Relaxed point defects in SrInVO5 (C2/c)

Each is one defect in a periodic cell, named by the atoms that it adds and removes. Nearby atoms may have rearranged, and its site needn't be the most stable one. Unless it was free, the lattice is the bulk crystal's, which may come from another functional.

One O vacancy (In10O49Sr10V10), relaxed in r2SCAN:
79
Lattice="6.215 4.7926 -6.7117 7.9054 4.7926 6.7847 18.4957 0 6.8394" pbc="T T T"
O 6.167 4.107 -3.819
In 8.279 4.799 -3.056
O 10.475 5.443 -2.682
Sr 11.26 3.186 -1.587
O 14.783 5.619 -1.602
V 11.268 6.529 -1.643
O 6.586 2.635 -0.854
O 1.37 0.697 -0.515
O 12.029 5.531 -0.486
O 19.086 5.474 -0.469
In 7.179 4.803 -0.244
In 14.116 4.814 0.1
In 21.216 4.789 0.07
O 9.29 4.103 0.537
O 16.247 4.165 0.616
O 11.079 2.041 0.931
O 3.981 2.066 0.947
O 21.629 6.876 0.924
O 14.572 6.869 0.985
O 6.503 4.065 1.549
Sr 6.431 1.657 1.642
V 9.946 3.062 1.728
V 17.006 3.08 1.689
O 13.417 3.982 1.773
O 20.539 3.978 1.768
Sr 9.874 6.395 1.763
Sr 24.062 6.389 1.787
V 13.408 7.853 1.788
V 20.507 7.867 1.788
Sr 16.939 6.463 1.864
O 16.849 8.861 1.929
O 8.786 2.074 2.533
O 15.882 2.075 2.519
O 12.274 6.839 2.595
O 19.377 6.873 2.626
O 26.445 6.901 2.83
O 10.642 4.094 2.898
O 17.763 4.072 2.855
O 21.256 8.906 2.922
In 9.229 0.008 3.418
In 19.853 4.808 3.449
In 12.75 4.786 3.484
O 11.348 0.707 4.027
O 14.913 5.398 3.972
O 21.951 5.515 3.996
O 6.162 2.711 4.162
O 13.229 2.723 4.315
O 20.313 2.738 4.345
O 16.77 7.429 4.361
O 23.877 7.503 4.358
O 15.699 0.757 5.068
Sr 15.66 3.124 5.079
Sr 8.561 3.193 5.115
V 15.63 6.416 5.145
V 12.095 1.749 5.16
V 19.175 1.732 5.15
Sr 22.688 3.17 5.183
O 12.062 5.578 5.189
O 19.17 5.594 5.156
V 22.697 6.528 5.15
Sr 26.231 8.086 5.185
O 10.972 2.726 6.032
O 18.025 2.718 5.963
O 21.582 7.522 6.012
O 28.594 7.509 6.001
O 23.451 5.462 6.243
O 16.342 5.384 6.311
In 18.486 4.776 6.84
In 11.379 4.8 6.922
O 13.505 4.118 7.407
O 20.595 4.06 7.441
O 31.215 8.885 7.446
O 26.021 6.91 7.545
O 17.848 3.963 8.545
Sr 21.371 6.403 8.523
V 21.344 3.062 8.607
O 22.119 4.147 9.668
In 24.283 4.788 10.117
O 26.389 5.492 10.757
